Relaxed surfaces of InSnSbO6 (P42nm)

Miller indices refer to the conventional cell with roughly a = 4.8 Å, c = 9.7 Å. A slab's termination, or an adsorbate's site, needn't be the most stable one. Unless it was free, the lattice is the bulk crystal's, which may come from another functional.

A (110) slab (8 In, 48 O, 8 Sb and 8 Sn atoms), relaxed in r2SCAN:
72
Lattice="6.7543 0 0 0 9.599 0 0 0 27.2373" pbc="T T F"
O 0 3.064 7.117
O 0 6.49 7.093
O 0 0.066 7.157
In 0 4.809 8.228
Sb 0 1.608 8.332
Sn 0 7.997 8.312
O 2.079 1.67 8.392
O 4.675 1.67 8.392
O 2.126 7.872 8.435
O 4.628 7.872 8.435
O 2.158 4.858 8.491
O 4.597 4.858 8.491
In 3.377 0.004 8.645
Sn 3.377 3.198 8.734
Sb 3.377 6.398 8.778
O 0 0.055 9.676
O 0 3.082 9.764
O 0 6.468 9.86
O 3.377 0.042 10.747
O 3.377 3.121 10.718
O 3.377 6.443 10.682
In 0 0.007 11.783
Sn 0 3.19 11.792
Sb 0 6.408 11.808
O 1.395 1.652 11.901
O 5.359 1.652 11.901
O 1.259 4.844 11.909
O 5.495 4.844 11.909
O 1.33 7.908 11.909
O 5.424 7.908 11.909
Sb 3.377 1.596 12.025
In 3.377 4.795 12.128
Sn 3.377 8.012 12.065
O 3.377 0.062 13.279
O 3.377 3.067 13.349
O 3.377 6.473 13.41
O 0 6.473 13.827
O 0 3.067 13.888
O 0 0.062 13.958
In 0 4.795 15.109
Sb 0 1.596 15.212
Sn 0 8.012 15.172
O 1.982 1.652 15.337
O 4.773 1.652 15.337
O 2.118 4.844 15.329
O 4.636 4.844 15.329
O 2.047 7.908 15.329
O 4.707 7.908 15.329
Sn 3.377 3.19 15.445
Sb 3.377 6.408 15.429
In 3.377 0.007 15.454
O 0 0.042 16.491
O 0 3.121 16.519
O 0 6.443 16.556
O 3.377 6.468 17.378
O 3.377 3.082 17.473
O 3.377 0.055 17.561
Sn 0 3.198 18.504
Sb 0 6.398 18.459
In 0 0.004 18.592
O 1.22 4.858 18.746
O 5.535 4.858 18.746
O 1.298 1.67 18.845
O 5.456 1.67 18.845
O 1.251 7.872 18.802
O 5.503 7.872 18.802
Sb 3.377 1.608 18.905
Sn 3.377 7.997 18.926
In 3.377 4.809 19.009
O 3.377 0.066 20.08
O 3.377 3.064 20.12
O 3.377 6.49 20.144

A (100) slab (6 In, 36 O, 6 Sb and 6 Sn atoms), relaxed in r2SCAN:
54
Lattice="4.776 0 0 0 9.599 0 0 0 28.2358" pbc="T T F"
O 0.576 1.708 6.996
O 0.685 7.824 7.066
O 0.848 4.875 7.207
In 0.061 0.003 8.022
Sn 0.1 3.212 8.137
Sb 0.139 6.393 8.193
O 3.801 4.862 8.922
O 3.702 1.666 9.038
O 3.762 7.875 8.983
O 1.476 0.039 9.645
O 1.416 6.45 9.645
O 1.439 3.121 9.655
Sb 2.404 1.599 10.512
Sn 2.432 8.01 10.537
In 2.463 4.799 10.572
O 3.313 0.056 11.4
O 3.377 3.082 11.449
O 3.44 6.469 11.494
O 1.03 1.653 11.957
O 0.992 7.9 12.013
O 0.938 4.849 12.054
In 0.038 0.006 12.918
Sn 0.041 3.191 12.921
Sb 0.047 6.407 12.929
O 3.918 4.85 13.792
O 3.876 7.897 13.847
O 3.832 1.656 13.889
O 1.444 6.455 14.347
O 1.53 0.05 14.444
O 1.488 3.097 14.388
Sb 2.435 1.607 15.306
In 2.426 4.805 15.318
Sn 2.429 7.991 15.315
O 3.326 0.05 16.182
O 3.38 3.101 16.223
O 3.418 6.453 16.279
O 1.052 1.669 16.742
O 0.925 4.856 16.835
O 0.989 7.881 16.787
In 0.075 -0.001 17.664
Sn 0.044 3.21 17.699
Sb 0.016 6.399 17.724
O 3.804 1.65 18.591
O 3.864 4.839 18.591
O 3.827 7.921 18.58
O 1.314 6.465 19.198
O 1.413 0.063 19.313
O 1.374 3.075 19.252
Sb 2.527 1.594 20.043
Sn 2.488 8.012 20.099
In 2.449 4.802 20.214
O 3.236 0.075 21.029
O 3.073 3.024 21.17
O 2.964 6.508 21.24

A (210) slab (10 In, 60 O, 10 Sb and 10 Sn atoms), relaxed in r2SCAN with the first 36 atoms held:
90
Lattice="9.599 0 0 0 10.6795 0 0 0 25.7008" pbc="T T F"
Sb 1.606 1.068 10.811
In 4.806 1.068 10.811
Sn 7.993 1.068 10.811
O 1.659 2.96 11.442
O 7.897 3.022 11.463
O 4.85 3.086 11.484
O 6.458 7.913 11.635
O 3.097 7.892 11.697
O 0.05 7.871 11.761
In 0.007 4.272 11.879
Sn 3.194 4.272 11.879
Sb 6.405 4.272 11.879
O 0.05 0.673 11.997
O 6.458 0.631 12.123
O 3.097 0.651 12.061
O 4.85 5.458 12.275
O 7.897 5.522 12.296
O 1.659 5.584 12.316
Sb 1.606 7.476 12.947
In 4.806 7.476 12.947
Sn 7.993 7.476 12.947
O 1.659 9.368 13.578
O 7.897 9.43 13.598
O 4.85 9.493 13.62
O 3.097 3.62 13.833
O 6.458 3.641 13.771
O 0.05 3.599 13.897
In 0.007 0 14.015
Sn 3.194 0 14.015
Sb 6.405 0 14.015
O 0.05 7.08 14.133
O 3.097 7.059 14.197
O 6.458 7.038 14.259
O 4.85 1.186 14.41
O 7.897 1.25 14.432
O 1.659 1.312 14.452
O 1.704 1.009 6.807
O 7.822 0.923 6.914
O 4.863 0.832 7.174
O 0.064 5.724 7.447
O 3.069 5.754 7.42
O 6.49 5.769 7.403
In 0.004 1.968 7.487
Sn 3.199 1.983 7.603
Sb 6.395 1.952 7.65
O 4.859 3.249 7.811
O 7.892 3.276 7.925
O 1.655 3.363 7.991
Sb 1.607 5.282 8.542
In 4.808 5.311 8.457
Sn 8.003 5.273 8.52
O 1.662 7.4 9.114
O 7.881 7.429 9.146
O 4.856 7.431 9.193
O 6.453 1.444 9.532
O 0.048 1.366 9.586
O 3.105 1.414 9.568
In 0.005 8.5 9.728
Sn 3.194 8.479 9.785
Sb 6.4 8.48 9.807
O 0.052 5.019 9.877
O 3.09 4.981 9.949
O 6.462 4.93 10.015
O 7.869 9.804 10.03
O 4.856 9.731 10.055
O 1.671 9.847 10.069
In 4.814 3.144 15.234
Sb 1.612 3.167 15.159
Sn 7.989 3.159 15.179
O 1.679 5.177 15.929
O 6.463 9.997 15.886
O 7.854 5.231 15.97
O 4.868 5.271 15.951
O 0.061 9.923 16.024
O 3.072 9.953 15.959
In 9.596 6.388 16.125
Sn 3.214 6.453 16.088
Sb 6.392 6.509 16.093
O 0.065 2.88 16.321
O 3.067 2.834 16.354
O 6.486 2.811 16.386
O 4.853 7.616 16.767
O 7.872 7.603 16.846
O 1.677 7.586 16.887
Sb 1.598 9.532 17.285
Sn 8 9.639 17.304
In 4.801 9.78 17.366
O 0.069 9.492 18.485
O 3.031 9.713 18.517
O 6.496 9.844 18.52

A (201) slab (10 In, 60 O, 10 Sb and 10 Sn atoms), relaxed in r2SCAN with the first 37 atoms held:
90
Lattice="4.776 0 0 0 19.7831 0 0 0 27.2657" pbc="T T F"
O 1.457 10.816 11.336
In 0 17.483 11.494
O 3.366 4.301 11.683
O 0.884 2.614 11.805
Sb 2.388 9.144 11.88
O 3.845 15.6 11.985
O 1.41 14.089 12.102
Sn 0 0.793 12.263
O 3.272 7.421 12.362
O 0.931 5.582 12.494
In 2.388 12.249 12.652
O 3.798 18.851 12.841
Sb 0 3.91 13.038
O 1.504 17.163 12.963
O 3.319 10.366 13.144
O 0.978 8.855 13.261
Sn 2.388 15.342 13.422
O 3.892 2.187 13.521
O 1.457 0.348 13.653
In 0 7.015 13.811
O 3.366 13.617 14
O 0.884 11.929 14.122
Sb 2.388 18.459 14.197
O 3.845 5.132 14.302
O 1.41 3.621 14.42
Sn 0 10.108 14.58
O 3.272 16.736 14.679
O 0.931 14.897 14.812
In 2.388 1.781 14.97
O 3.798 8.383 15.159
O 1.504 6.695 15.281
Sb 0 13.225 15.356
O 3.319 19.681 15.461
O 0.978 18.17 15.578
Sn 2.388 4.874 15.739
O 3.892 11.502 15.838
O 1.457 9.663 15.97
O 0.611 3.725 7.12
O 0.635 6.72 7.653
O 3.616 0.405 7.903
Sn 4.616 2.069 7.954
O 1.658 18.173 8.252
O 0.515 10.114 8.42
Sb 0.072 5.124 8.482
O 3.68 3.537 8.931
O 1.435 1.542 8.996
In 0.032 8.236 9.079
O 3.545 14.935 9.134
Sn 2.478 16.533 9.082
O 0.861 13.104 9.442
Sb 2.399 19.616 9.436
O 3.715 6.336 9.578
O 1.373 4.761 9.842
Sn 0.088 11.272 9.936
O 3.438 18.02 10.023
O 0.951 16.052 10.212
In 2.384 2.927 10.457
O 3.702 9.548 10.455
O 1.468 7.841 10.612
O 3.433 1.072 10.651
Sb 4.771 14.321 10.678
O 1.051 19.344 10.894
Sn 2.386 6.062 11.143
O 3.795 12.637 11.11
In 0.033 16.322 16.122
O 3.447 3.124 16.273
O 0.923 1.422 16.508
Sb 2.383 7.999 16.611
O 3.802 14.483 16.574
O 1.318 12.945 16.785
O 3.36 6.256 16.906
Sn 4.749 19.442 16.869
O 1.081 4.305 17.139
O 3.706 17.697 17.349
In 2.463 11.059 17.378
O 1.37 15.944 17.726
Sb 4.772 2.755 17.798
O 3.272 9.21 17.817
O 3.776 0.981 18.114
O 1.153 7.508 18.057
Sn 2.46 14.176 18.064
In 0.112 5.831 18.247
O 1.228 18.756 18.307
O 2.924 12.465 18.828
Sb 2.486 17.258 18.773
O 3.978 4.115 18.931
O 1.167 2.213 19.284
In 2.194 0.524 19.393
O 3.218 15.586 19.39
O 2.963 18.508 20.157
